Relaxed structures from a DFT study of the CsCl-type RuAl(110) / 7.9 Cl atoms per nm² / CsCl-type RuAl(110) junction

They can include metastable forms and reference structures, such as a clean host or a free molecule. Learned potentials proposed many of the starting structures, and made any amorphous part.

The stack (Al51Cl5Ru51), relaxed in r2SCAN under constraints:
107
Lattice="7.3069 0 0 2.4356 8.6113 0 0 0 35" pbc="T T F"
Ru 3.653 0 6.5
Al 6.089 0.861 6.5
Ru 1.218 1.722 6.5
Al 3.653 2.583 6.5
Ru 6.089 3.445 6.5
Al 1.218 4.306 6.5
Ru 3.653 5.167 6.5
Al 6.089 6.028 6.5
Ru 8.525 6.889 6.5
Al 3.653 7.75 6.5
Ru 0 0 8.609
Al 2.436 0.861 8.609
Ru 4.871 1.722 8.609
Al 7.307 2.583 8.609
Ru 2.436 3.445 8.609
Al 4.871 4.306 8.609
Ru 7.307 5.167 8.609
Al 2.436 6.028 8.609
Ru 4.871 6.889 8.609
Al 7.307 7.75 8.609
Ru 3.652 0.001 10.717
Al 6.091 0.861 10.702
Ru 1.222 1.73 10.721
Al 3.663 2.583 10.696
Ru 6.096 3.443 10.714
Al 1.224 4.307 10.694
Ru 3.657 5.174 10.702
Al 6.088 6.03 10.695
Ru 8.523 6.889 10.705
Al 3.645 7.76 10.702
Ru 7.297 0.003 12.817
Al 2.425 0.866 12.849
Ru 4.875 1.718 12.8
Ru 2.452 3.452 12.795
Al 4.871 4.307 12.831
Ru 7.306 5.157 12.772
Al 2.429 6.038 12.83
Ru 4.866 6.901 12.789
Al 7.317 7.741 12.838
Al 7.316 2.567 12.863
Al 3.667 2.584 14.835
Al 8.505 4.284 14.773
Al 6.089 6.027 14.77
Al 3.651 7.771 14.837
Al 6.076 0.854 14.875
Ru 3.631 5.193 14.945
Ru 3.679 0.02 14.956
Ru 1.193 1.668 15.04
Ru 6.057 3.44 14.961
Ru 8.53 6.846 14.989
Al 7.349 1.001 17.253
Ru 4.985 1.68 17.253
Cl 1.929 2.702 17.25
Cl 6.124 3.759 17.252
Cl 3.962 5.937 17.251
Cl 8.084 6.213 17.253
Cl 5.948 8.444 17.253
Ru 3.68 0.026 19.548
Ru 1.194 1.674 19.464
Ru 6.058 3.446 19.544
Ru 8.531 6.853 19.515
Al 6.076 0.86 19.631
Ru 3.632 5.199 19.558
Al 3.667 2.59 19.669
Al 8.506 4.291 19.731
Al 6.089 6.033 19.734
Al 3.652 7.778 19.668
Al 7.317 2.574 21.642
Ru 7.298 0.01 21.688
Al 2.426 0.873 21.655
Ru 4.876 1.725 21.704
Ru 2.453 3.459 21.709
Al 4.872 4.314 21.673
Ru 7.307 5.163 21.732
Al 2.43 6.044 21.674
Ru 4.867 6.907 21.715
Al 7.318 7.748 21.666
Ru 3.653 0.008 23.787
Al 6.092 0.867 23.803
Ru 1.223 1.737 23.783
Al 3.664 2.59 23.808
Ru 6.097 3.45 23.79
Al 1.225 4.314 23.81
Ru 3.658 5.181 23.802
Al 6.089 6.037 23.809
Ru 8.524 6.896 23.799
Al 3.646 7.767 23.802
Ru 7.308 0.007 25.895
Al 2.437 0.868 25.895
Ru 4.872 1.729 25.895
Al 7.308 2.59 25.895
Ru 2.437 3.452 25.895
Al 4.872 4.313 25.895
Ru 7.308 5.174 25.895
Al 2.437 6.035 25.895
Ru 4.872 6.896 25.895
Al 7.308 7.757 25.895
Ru 3.655 0.007 28.004
Al 6.09 0.868 28.004
Ru 1.219 1.729 28.004
Al 3.655 2.59 28.004
Ru 6.09 3.452 28.004
Al 8.526 4.313 28.004
Ru 3.655 5.174 28.004
Al 6.09 6.035 28.004
Ru 8.526 6.896 28.004
Al 3.655 7.757 28.004

The stack (Al51Cl5Ru51), relaxed in r2SCAN under constraints:
107
Lattice="7.3069 0 0 2.4356 8.6113 0 0 0 35" pbc="T T F"
Ru 3.653 0 6.5
Al 6.089 0.861 6.5
Ru 1.218 1.722 6.5
Al 3.653 2.583 6.5
Ru 6.089 3.445 6.5
Al 1.218 4.306 6.5
Ru 3.653 5.167 6.5
Al 6.089 6.028 6.5
Ru 8.525 6.889 6.5
Al 3.653 7.75 6.5
Ru 0 0 8.609
Al 2.436 0.861 8.609
Ru 4.871 1.722 8.609
Al 7.307 2.583 8.609
Ru 2.436 3.445 8.609
Al 4.871 4.306 8.609
Ru 7.307 5.167 8.609
Al 2.436 6.028 8.609
Ru 4.871 6.889 8.609
Al 7.307 7.75 8.609
Ru 3.659 0.004 10.722
Al 6.093 0.862 10.696
Ru 1.22 1.713 10.704
Al 3.651 2.583 10.686
Ru 6.083 3.454 10.706
Al 8.518 4.306 10.691
Ru 3.653 5.161 10.72
Al 6.083 6.036 10.706
Ru 8.525 6.891 10.721
Al 3.665 7.74 10.699
Ru 4.866 1.741 12.78
Al 7.302 2.58 12.803
Ru 2.422 3.432 12.776
Ru 7.307 5.181 12.795
Al 2.464 6.006 12.845
Ru 4.878 6.889 12.827
Ru 2.453 8.596 12.786
Al 2.442 0.844 12.859
Al 4.856 4.33 12.866
Al 7.288 7.769 12.869
Al 6.08 0.86 14.751
Al 3.627 2.595 14.772
Al 8.521 4.305 14.793
Ru 6.087 3.437 14.925
Al 6.123 6.059 14.864
Ru 8.568 6.879 14.948
Al 3.721 7.74 14.877
Ru 1.174 1.725 14.959
Ru 3.663 5.184 15.102
Ru 6.076 8.608 15.083
Cl 4.253 1.183 17.251
Cl 0.96 1.64 17.252
Cl 6.083 4.09 17.252
Cl 2.828 4.32 17.253
Ru 4.919 6.234 17.252
Al 6.943 7.436 17.251
Cl 9.193 7.383 17.252
Ru 3.642 0.001 19.42
Ru 3.665 5.188 19.402
Ru 1.175 1.729 19.545
Ru 6.088 3.441 19.578
Al 6.124 6.062 19.639
Ru 8.57 6.883 19.556
Al 3.722 7.745 19.628
Al 3.629 2.598 19.732
Al 8.522 4.309 19.71
Al 6.081 0.864 19.753
Al 2.444 0.848 21.645
Al 4.857 4.334 21.638
Al 7.289 7.773 21.634
Ru 4.867 1.745 21.724
Al 7.304 2.584 21.7
Ru 2.423 3.436 21.727
Ru 7.309 5.185 21.708
Al 2.466 6.01 21.66
Ru 4.88 6.893 21.676
Ru 2.454 8.6 21.718
Ru 3.661 0.008 23.782
Al 6.095 0.866 23.808
Ru 1.221 1.717 23.8
Al 3.652 2.587 23.818
Ru 6.085 3.458 23.797
Al 8.52 4.31 23.812
Ru 3.655 5.164 23.784
Al 6.085 6.04 23.798
Ru 8.527 6.895 23.782
Al 3.666 7.743 23.805
Ru 0.002 0.004 25.894
Al 2.437 0.865 25.894
Ru 4.873 1.726 25.894
Al 7.308 2.587 25.894
Ru 2.437 3.448 25.894
Al 4.873 4.31 25.894
Ru 7.308 5.171 25.894
Al 2.437 6.032 25.894
Ru 4.873 6.893 25.894
Al 7.308 7.754 25.894
Ru 3.655 0.004 28.004
Al 6.091 0.865 28.004
Ru 1.219 1.726 28.004
Al 3.655 2.587 28.004
Ru 6.091 3.448 28.004
Al 1.219 4.31 28.004
Ru 3.655 5.171 28.004
Al 6.091 6.032 28.004
Ru 8.526 6.893 28.004
Al 3.655 7.754 28.004

The stack (Al51Cl5Ru51), relaxed in r2SCAN under constraints:
107
Lattice="7.3069 0 0 2.4356 8.6113 0 0 0 35" pbc="T T F"
Ru 3.653 0 6.5
Al 6.089 0.861 6.5
Ru 1.218 1.722 6.5
Al 3.653 2.583 6.5
Ru 6.089 3.445 6.5
Al 1.218 4.306 6.5
Ru 3.653 5.167 6.5
Al 6.089 6.028 6.5
Ru 8.525 6.889 6.5
Al 3.653 7.75 6.5
Ru 0 0 8.609
Al 2.436 0.861 8.609
Ru 4.871 1.722 8.609
Al 7.307 2.583 8.609
Ru 2.436 3.445 8.609
Al 4.871 4.306 8.609
Ru 7.307 5.167 8.609
Al 2.436 6.028 8.609
Ru 4.871 6.889 8.609
Al 7.307 7.75 8.609
Ru 3.651 0.007 10.716
Al 6.097 0.856 10.709
Ru 1.218 1.714 10.715
Al 3.657 2.579 10.686
Ru 6.087 3.443 10.704
Al 8.52 4.306 10.702
Ru 3.653 5.162 10.71
Al 6.075 6.039 10.695
Ru 8.526 6.895 10.706
Al 3.659 7.743 10.707
Ru 4.877 1.73 12.798
Al 7.312 2.599 12.814
Ru 2.456 3.414 12.774
Ru 7.273 5.196 12.774
Al 2.447 6.005 12.81
Ru 4.856 6.89 12.834
Al 7.279 7.776 12.82
Ru 2.46 8.601 12.825
Al 2.471 0.828 12.879
Al 4.863 4.312 12.852
Al 8.501 4.323 14.717
Al 6.142 0.933 14.781
Al 3.668 2.552 14.845
Ru 8.441 6.864 14.82
Ru 6.088 3.48 14.932
Al 5.983 6.035 14.921
Ru 1.238 1.772 14.961
Ru 3.588 5.188 14.996
Al 3.669 7.779 14.962
Ru 6.126 8.556 15.151
Cl 8.121 8.314 16.748
Al 2.349 0.637 17.214
Cl 0.868 2.439 17.208
Cl 5.07 2.914 17.156
Cl 2.858 5.402 17.199
Ru 4.634 6.844 17.249
Cl 7.102 5.367 17.843
Ru 3.385 0.132 19.442
Ru 0.962 1.865 19.491
Ru 5.839 3.614 19.454
Ru 3.372 5.306 19.473
Ru 8.198 7.053 19.53
Al 3.389 7.885 19.483
Al 5.823 1.021 19.645
Al 3.419 2.7 19.632
Al 5.713 6.242 19.631
Al 8.322 4.406 19.734
Ru 7.072 0.134 21.619
Al 2.197 0.989 21.598
Al 7.043 2.734 21.604
Al 4.625 4.445 21.6
Ru 7.029 5.323 21.636
Al 2.162 6.177 21.601
Al 7.053 7.908 21.63
Ru 4.624 1.877 21.655
Ru 2.201 3.567 21.693
Ru 4.575 7.036 21.663
Ru 3.392 0.14 23.731
Al 5.84 0.995 23.738
Ru 0.959 1.871 23.736
Ru 5.838 3.587 23.737
Al 8.258 4.457 23.749
Ru 3.391 5.309 23.733
Ru 8.263 7.029 23.738
Al 3.408 2.718 23.768
Al 5.824 6.169 23.751
Al 3.383 7.9 23.755
Ru 7.047 0.143 25.84
Al 2.176 1.004 25.84
Ru 4.612 1.865 25.84
Al 7.047 2.726 25.84
Ru 2.176 3.587 25.84
Al 4.612 4.448 25.84
Ru 7.047 5.309 25.84
Al 2.176 6.17 25.84
Ru 4.612 7.032 25.84
Al 7.047 7.893 25.84
Ru 3.394 0.143 27.949
Al 5.83 1.004 27.949
Ru 0.958 1.865 27.949
Al 3.394 2.726 27.949
Ru 5.83 3.587 27.949
Al 8.265 4.448 27.949
Ru 3.394 5.309 27.949
Al 5.83 6.17 27.949
Ru 8.265 7.032 27.949
Al 3.394 7.893 27.949

The stack (Al51Cl5Ru51), relaxed in r2SCAN under constraints:
107
Lattice="7.3069 0 0 2.4356 8.6113 0 0 0 35" pbc="T T F"
Ru 3.653 0 6.5
Al 6.089 0.861 6.5
Ru 1.218 1.722 6.5
Al 3.653 2.583 6.5
Ru 6.089 3.445 6.5
Al 1.218 4.306 6.5
Ru 3.653 5.167 6.5
Al 6.089 6.028 6.5
Ru 8.525 6.889 6.5
Al 3.653 7.75 6.5
Ru 0 0 8.609
Al 2.436 0.861 8.609
Ru 4.871 1.722 8.609
Al 7.307 2.583 8.609
Ru 2.436 3.445 8.609
Al 4.871 4.306 8.609
Ru 7.307 5.167 8.609
Al 2.436 6.028 8.609
Ru 4.871 6.889 8.609
Al 7.307 7.75 8.609
Ru 3.653 0.005 10.717
Al 6.105 0.849 10.681
Ru 1.224 1.716 10.718
Al 3.633 2.604 10.689
Ru 6.079 3.444 10.731
Al 1.22 4.292 10.698
Ru 3.644 5.177 10.725
Al 6.075 6.037 10.689
Ru 8.527 6.879 10.714
Al 3.658 7.75 10.704
Ru 4.861 1.705 12.737
Al 7.33 2.567 12.817
Ru 2.432 3.459 12.833
Ru 7.281 5.176 12.762
Ru 4.873 6.891 12.812
Al 7.311 7.732 12.84
Ru 2.435 8.6 12.803
Al 2.419 0.871 12.869
Al 4.841 4.324 12.862
Al 2.423 6.033 12.878
Al 6.104 0.886 14.734
Al 3.734 2.553 14.784
Al 8.409 4.371 14.787
Al 6.049 5.965 14.847
Al 3.649 7.744 14.797
Ru 6.077 3.412 14.95
Ru 1.242 1.757 15.009
Ru 3.605 5.193 15.024
Ru 8.46 6.908 15.041
Ru 6.132 8.604 14.991
Cl 2.308 3.397 16.632
Cl 0.814 0.525 17.114
Cl 3.687 0.403 17.327
Ru 5.87 1.042 17.259
Al 5.807 3.5 17.377
Cl 7.958 6.319 17.444
Cl 3.982 6.01 17.52
Ru 7.091 7.91 19.212
Ru 4.534 4.486 19.35
Ru 2.142 1.003 19.387
Ru 7.069 2.702 19.422
Ru 2.189 6.151 19.386
Al 4.647 1.935 19.53
Al 7.015 0.146 19.571
Al 2.145 3.565 19.565
Al 7.002 5.228 19.57
Al 4.659 7.08 19.628
Al 3.402 0.149 21.505
Al 5.822 3.587 21.518
Al 8.272 7.028 21.519
Ru 5.811 0.994 21.581
Al 0.966 1.863 21.559
Ru 3.398 2.719 21.563
Ru 8.261 4.457 21.589
Al 3.386 5.308 21.566
Ru 5.85 6.178 21.576
Ru 3.388 7.891 21.585
Ru 7.041 7.895 23.65
Al 7.042 0.145 23.681
Ru 2.176 0.993 23.663
Al 4.601 1.868 23.676
Ru 7.035 2.727 23.653
Al 2.176 3.58 23.677
Ru 4.615 4.45 23.659
Al 7.047 5.311 23.684
Ru 2.171 6.176 23.671
Al 4.607 7.029 23.678
Al 3.386 0.142 25.766
Ru 5.822 1.003 25.766
Al 0.951 1.864 25.766
Ru 3.386 2.725 25.766
Al 5.822 3.587 25.766
Ru 8.258 4.448 25.766
Al 3.386 5.309 25.766
Ru 5.822 6.17 25.766
Al 8.258 7.031 25.766
Ru 3.386 7.892 25.766
Al 7.04 0.142 27.875
Ru 2.168 1.003 27.875
Al 4.604 1.864 27.875
Ru 7.04 2.725 27.875
Al 2.168 3.587 27.875
Ru 4.604 4.448 27.875
Al 7.04 5.309 27.875
Ru 2.168 6.17 27.875
Al 4.604 7.031 27.875
Ru 7.04 7.892 27.875

The stack (Al52Cl5Ru52), relaxed in r2SCAN under constraints:
109
Lattice="7.3069 0 0 2.4356 8.6113 0 0 0 35" pbc="T T F"
Ru 3.653 0 6.5
Al 6.089 0.861 6.5
Ru 1.218 1.722 6.5
Al 3.653 2.583 6.5
Ru 6.089 3.445 6.5
Al 1.218 4.306 6.5
Ru 3.653 5.167 6.5
Al 6.089 6.028 6.5
Ru 8.525 6.889 6.5
Al 3.653 7.75 6.5
Ru 0 0 8.609
Al 2.436 0.861 8.609
Ru 4.871 1.722 8.609
Al 7.307 2.583 8.609
Ru 2.436 3.445 8.609
Al 4.871 4.306 8.609
Ru 7.307 5.167 8.609
Al 2.436 6.028 8.609
Ru 4.871 6.889 8.609
Al 7.307 7.75 8.609
Ru 3.648 0.01 10.723
Al 6.076 0.87 10.707
Ru 1.223 1.708 10.726
Al 3.658 2.587 10.699
Ru 6.092 3.443 10.711
Al 1.225 4.295 10.69
Ru 3.65 5.17 10.713
Al 6.085 6.031 10.696
Ru 8.52 6.888 10.709
Al 3.657 7.743 10.684
Ru 4.849 1.742 12.82
Al 7.318 2.567 12.847
Ru 2.429 3.426 12.8
Al 4.854 4.327 12.813
Ru 7.32 5.155 12.771
Al 2.441 6.017 12.84
Ru 4.876 6.914 12.794
Al 7.307 7.764 12.843
Ru 2.449 8.596 12.776
Al 2.445 0.865 12.93
Al 6.116 0.861 14.73
Al 6.078 6.002 14.748
Al 1.243 4.268 14.832
Al 3.646 7.73 14.81
Al 3.605 2.651 14.915
Ru 6.08 3.458 14.918
Ru 3.645 5.176 14.999
Ru 8.524 6.874 14.977
Ru 1.231 1.733 15.089
Ru 6.15 8.592 15.084
Cl 5.344 7.238 17.25
Cl 0.493 0.604 17.252
Cl 4.896 0.722 17.252
Al 2.713 1.43 17.251
Cl 6.563 3.421 17.251
Ru 2.31 3.798 17.251
Al 4.55 4.411 17.251
Cl 8.185 6.08 17.251
Ru 3.06 6.646 17.251
Ru 1.232 1.731 19.414
Ru 6.15 8.59 19.42
Ru 3.646 5.174 19.504
Ru 8.524 6.872 19.527
Al 3.606 2.649 19.589
Ru 6.081 3.455 19.585
Al 1.244 4.266 19.67
Al 3.647 7.728 19.693
Al 6.117 0.859 19.773
Al 6.079 5.999 19.755
Al 2.446 0.862 21.573
Ru 4.85 1.739 21.683
Al 7.319 2.564 21.657
Ru 2.429 3.423 21.703
Al 4.855 4.324 21.69
Ru 7.32 5.152 21.732
Al 2.442 6.014 21.663
Ru 4.876 6.912 21.71
Al 7.308 7.761 21.661
Ru 2.45 8.593 21.727
Ru 3.649 0.007 23.78
Al 6.077 0.867 23.797
Ru 1.224 1.704 23.777
Al 3.658 2.584 23.804
Ru 6.093 3.44 23.792
Al 1.225 4.292 23.813
Ru 3.651 5.167 23.79
Al 6.086 6.028 23.808
Ru 8.52 6.885 23.794
Al 3.658 7.74 23.819
Al 2.436 0.858 25.894
Ru 4.872 1.719 25.894
Al 7.308 2.58 25.894
Ru 2.436 3.441 25.894
Al 4.872 4.302 25.894
Ru 7.308 5.163 25.894
Al 2.436 6.024 25.894
Ru 4.872 6.886 25.894
Al 7.308 7.747 25.894
Ru 2.436 8.608 25.894
Al 6.09 0.858 28.003
Ru 1.219 1.719 28.003
Al 3.654 2.58 28.003
Ru 6.09 3.441 28.003
Al 1.219 4.302 28.003
Ru 3.654 5.163 28.003
Al 6.09 6.024 28.003
Ru 8.525 6.886 28.003
Al 3.654 7.747 28.003
Ru 6.09 8.608 28.003

The stack (Al49Cl5Ru49), relaxed in r2SCAN under constraints:
103
Lattice="7.3069 0 0 2.4356 8.6113 0 0 0 35" pbc="T T F"
Ru 3.653 0 6.5
Al 6.089 0.861 6.5
Ru 1.218 1.722 6.5
Al 3.653 2.583 6.5
Ru 6.089 3.445 6.5
Al 1.218 4.306 6.5
Ru 3.653 5.167 6.5
Al 6.089 6.028 6.5
Ru 8.525 6.889 6.5
Al 3.653 7.75 6.5
Ru 0 0 8.609
Al 2.436 0.861 8.609
Ru 4.871 1.722 8.609
Al 7.307 2.583 8.609
Ru 2.436 3.445 8.609
Al 4.871 4.306 8.609
Ru 7.307 5.167 8.609
Al 2.436 6.028 8.609
Ru 4.871 6.889 8.609
Al 7.307 7.75 8.609
Ru 3.655 0.005 10.718
Al 6.091 0.862 10.697
Ru 1.225 1.723 10.712
Al 3.66 2.585 10.692
Ru 6.087 3.447 10.713
Al 8.521 4.306 10.688
Ru 3.65 5.173 10.714
Al 6.086 6.033 10.697
Ru 8.525 6.886 10.718
Al 3.655 7.753 10.694
Ru 4.875 1.727 12.79
Al 7.316 2.573 12.829
Ru 2.44 3.456 12.767
Al 4.856 4.326 12.844
Ru 7.301 5.158 12.782
Ru 4.871 6.907 12.789
Al 7.309 7.751 12.848
Ru 2.439 8.606 12.783
Al 2.436 0.868 12.865
Al 2.447 6.033 12.865
Al 6.103 0.824 14.817
Al 3.619 2.595 14.799
Al 1.234 4.302 14.787
Al 6.081 6.023 14.797
Al 3.65 7.781 14.845
Ru 1.198 1.752 14.975
Ru 6.065 3.417 14.95
Ru 3.676 5.205 15.035
Ru 8.517 6.876 14.975
Ru 6.111 8.607 15.001
Cl 5.648 2.895 17.208
Cl 7.995 5.994 17.257
Cl 1.443 2.169 17.437
Cl 3.715 0.136 17.497
Cl 4.028 5.7 17.512
Ru 6.999 2.329 19.119
Ru 4.678 3.997 19.123
Ru 7.327 7.416 19.14
Ru 2.315 5.78 19.202
Al 4.626 1.403 19.368
Al 2.256 3.22 19.355
Al 7.124 4.889 19.421
Al 9.574 8.391 19.41
Al 1.025 1.427 21.297
Ru 3.449 2.3 21.323
Al 5.889 3.207 21.326
Al 3.467 4.876 21.319
Ru 5.847 5.824 21.302
Ru 3.517 7.424 21.318
Al 5.933 8.332 21.289
Ru 5.895 0.609 21.368
Ru 8.338 4.01 21.353
Al 8.351 6.619 21.372
Ru 2.265 0.599 23.401
Ru 7.124 2.327 23.428
Ru 4.695 4.046 23.435
Al 7.111 4.922 23.42
Ru 2.26 5.765 23.443
Ru 7.129 7.49 23.441
Al 9.584 8.347 23.431
Al 4.693 1.458 23.457
Al 2.25 3.182 23.46
Al 4.705 6.631 23.474
Ru 5.911 0.601 25.534
Al 1.04 1.462 25.534
Ru 3.475 2.323 25.534
Al 5.911 3.184 25.534
Ru 8.347 4.045 25.534
Al 3.475 4.906 25.534
Ru 5.911 5.767 25.534
Al 8.347 6.628 25.534
Ru 3.475 7.49 25.534
Al 5.911 8.351 25.534
Ru 2.257 0.601 27.643
Al 4.693 1.462 27.643
Ru 7.129 2.323 27.643
Al 2.257 3.184 27.643
Ru 4.693 4.045 27.643
Al 7.129 4.906 27.643
Ru 2.257 5.767 27.643
Al 4.693 6.628 27.643
Ru 7.129 7.49 27.643
Al 9.564 8.351 27.643

One of the parted halves (Al25Cl2Ru25), relaxed in r2SCAN with the first 20 atoms held:
52
Lattice="7.3069 0 0 2.4356 8.6113 0 0 0 35" pbc="T T F"
Ru 3.653 0 6.5
Al 6.089 0.861 6.5
Ru 1.218 1.722 6.5
Al 3.653 2.583 6.5
Ru 6.089 3.445 6.5
Al 1.218 4.306 6.5
Ru 3.653 5.167 6.5
Al 6.089 6.028 6.5
Ru 8.525 6.889 6.5
Al 3.653 7.75 6.5
Ru 0 0 8.609
Al 2.436 0.861 8.609
Ru 4.871 1.722 8.609
Al 7.307 2.583 8.609
Ru 2.436 3.445 8.609
Al 4.871 4.306 8.609
Ru 7.307 5.167 8.609
Al 2.436 6.028 8.609
Ru 4.871 6.889 8.609
Al 7.307 7.75 8.609
Al 6.089 0.861 10.697
Ru 1.214 1.725 10.703
Al 3.65 2.586 10.699
Ru 6.086 3.452 10.715
Al 8.522 4.308 10.701
Ru 3.654 5.166 10.72
Al 6.092 6.025 10.701
Ru 8.528 6.88 10.715
Al 3.657 7.747 10.699
Ru 6.092 8.607 10.703
Al 2.435 0.86 12.807
Ru 4.864 1.727 12.781
Al 7.288 2.577 12.81
Ru 2.42 3.454 12.799
Ru 7.307 5.166 12.819
Ru 4.887 6.878 12.799
Al 7.325 7.755 12.809
Ru 2.442 8.605 12.781
Al 4.852 4.308 12.857
Al 2.454 6.024 12.858
Al 3.586 2.562 14.838
Al 3.72 7.769 14.838
Ru 3.685 0.03 14.89
Al 6.089 0.86 14.871
Ru 1.186 1.689 14.89
Ru 6.019 3.401 14.935
Al 8.463 4.224 14.857
Al 6.15 6.107 14.857
Ru 8.594 6.93 14.935
Ru 3.653 5.165 15.089
Cl 5.486 4.909 16.802
Cl 1.822 5.423 16.802

One of the parted halves (Al25Cl3Ru25), relaxed in r2SCAN with the first 20 atoms held:
53
Lattice="7.3069 0 0 2.4356 8.6113 0 0 0 35" pbc="T T F"
Al 3.656 0.003 25.803
Ru 6.091 0.864 25.803
Al 1.22 1.725 25.803
Ru 3.656 2.587 25.803
Al 6.091 3.448 25.803
Ru 1.22 4.309 25.803
Al 3.656 5.17 25.803
Ru 6.091 6.031 25.803
Al 8.527 6.892 25.803
Ru 3.656 7.753 25.803
Al 0.002 0.003 27.913
Ru 2.438 0.864 27.913
Al 4.874 1.725 27.913
Ru 7.309 2.587 27.913
Al 2.438 3.448 27.913
Ru 4.874 4.309 27.913
Al 7.309 5.17 27.913
Ru 2.438 6.031 27.913
Al 4.874 6.892 27.913
Ru 7.309 7.753 27.913
Cl 4.25 0.668 17.617
Cl 0.598 1.206 17.624
Cl 3.312 4.535 17.621
Ru 2.411 0.837 19.333
Ru 4.944 4.351 19.442
Ru 2.471 6.01 19.448
Ru 7.334 2.649 19.506
Al 7.341 5.206 19.545
Ru 7.238 7.74 19.493
Al 4.917 1.807 19.559
Al 2.459 3.408 19.589
Al 4.851 6.896 19.615
Al 9.682 8.535 19.559
Al 3.64 0.013 21.575
Ru 6.088 0.875 21.598
Al 1.233 1.716 21.564
Ru 3.669 2.585 21.603
Al 6.101 3.471 21.634
Ru 1.235 4.302 21.618
Al 3.673 5.176 21.56
Ru 6.099 6.04 21.632
Al 8.521 6.887 21.592
Ru 3.634 7.762 21.616
Al 0.004 0.005 23.712
Ru 2.438 0.87 23.696
Al 4.875 1.727 23.713
Ru 7.314 2.577 23.702
Al 2.44 3.446 23.711
Ru 4.867 4.31 23.706
Al 7.308 5.167 23.715
Ru 2.433 6.028 23.699
Al 4.872 6.899 23.713
Ru 7.317 7.761 23.699

One of the parted halves (Al25Cl3Ru25), relaxed in r2SCAN with the first 20 atoms held:
53
Lattice="7.3069 0 0 2.4356 8.6113 0 0 0 35" pbc="T T F"
Ru 3.653 0 6.5
Al 6.089 0.861 6.5
Ru 1.218 1.722 6.5
Al 3.653 2.583 6.5
Ru 6.089 3.445 6.5
Al 1.218 4.306 6.5
Ru 3.653 5.167 6.5
Al 6.089 6.028 6.5
Ru 8.525 6.889 6.5
Al 3.653 7.75 6.5
Ru 0 0 8.609
Al 2.436 0.861 8.609
Ru 4.871 1.722 8.609
Al 7.307 2.583 8.609
Ru 2.436 3.445 8.609
Al 4.871 4.306 8.609
Ru 7.307 5.167 8.609
Al 2.436 6.028 8.609
Ru 4.871 6.889 8.609
Al 7.307 7.75 8.609
Ru 3.658 0.004 10.714
Al 6.09 0.865 10.698
Ru 1.225 1.721 10.706
Al 3.652 2.585 10.702
Ru 6.084 3.455 10.71
Al 1.217 4.306 10.7
Ru 3.654 5.161 10.716
Al 6.088 6.028 10.7
Ru 8.517 6.882 10.713
Al 3.655 7.745 10.7
Ru 4.858 1.731 12.796
Al 7.301 2.564 12.773
Ru 2.425 3.447 12.81
Al 4.861 4.318 12.85
Ru 7.311 5.158 12.813
Al 2.453 6.02 12.837
Ru 4.893 6.882 12.796
Al 7.314 7.757 12.822
Ru 9.735 8.604 12.781
Al 2.419 0.857 12.851
Al 3.635 2.625 14.824
Al 8.485 4.23 14.849
Al 3.673 7.747 14.798
Al 6.053 0.819 14.869
Ru 6.071 3.375 14.909
Al 6.152 6.108 14.85
Ru 8.595 6.9 14.92
Ru 3.615 0.022 14.965
Ru 1.139 1.684 14.97
Ru 3.68 5.196 15.081
Cl 2.776 1.501 16.787
Cl 5.491 4.817 16.782
Cl 1.839 5.358 16.799

One of the parted halves (Al25Cl2Ru25), relaxed in r2SCAN with the first 20 atoms held:
52
Lattice="7.3069 0 0 2.4356 8.6113 0 0 0 35" pbc="T T F"
Al 3.656 0.003 25.803
Ru 6.091 0.864 25.803
Al 1.22 1.725 25.803
Ru 3.656 2.587 25.803
Al 6.091 3.448 25.803
Ru 1.22 4.309 25.803
Al 3.656 5.17 25.803
Ru 6.091 6.031 25.803
Al 8.527 6.892 25.803
Ru 3.656 7.753 25.803
Al 0.002 0.003 27.913
Ru 2.438 0.864 27.913
Al 4.874 1.725 27.913
Ru 7.309 2.587 27.913
Al 2.438 3.448 27.913
Ru 4.874 4.309 27.913
Al 7.309 5.17 27.913
Ru 2.438 6.031 27.913
Al 4.874 6.892 27.913
Ru 7.309 7.753 27.913
Cl 4.067 0.657 17.626
Cl 3.242 4.511 17.627
Ru 2.388 0.823 19.439
Ru 4.921 4.346 19.439
Al 4.905 1.79 19.54
Al 2.404 3.38 19.541
Al 7.328 5.18 19.536
Ru 2.476 6.049 19.453
Ru 7.268 7.732 19.453
Al 9.724 8.602 19.536
Ru 7.308 2.585 19.566
Al 4.872 6.891 19.611
Al 3.643 0.004 21.557
Ru 6.076 0.872 21.608
Al 1.224 1.705 21.621
Ru 3.655 2.585 21.595
Al 6.086 3.467 21.622
Ru 1.234 4.299 21.608
Al 3.667 5.168 21.558
Ru 6.107 6.032 21.63
Al 8.526 6.892 21.59
Ru 3.638 7.75 21.63
Al 0.001 0.004 23.714
Ru 2.445 0.863 23.704
Al 4.872 1.729 23.708
Ru 7.309 2.586 23.709
Al 2.439 3.443 23.708
Ru 4.865 4.308 23.704
Al 7.309 5.167 23.714
Ru 2.432 6.021 23.695
Al 4.873 6.891 23.714
Ru 7.314 7.761 23.695
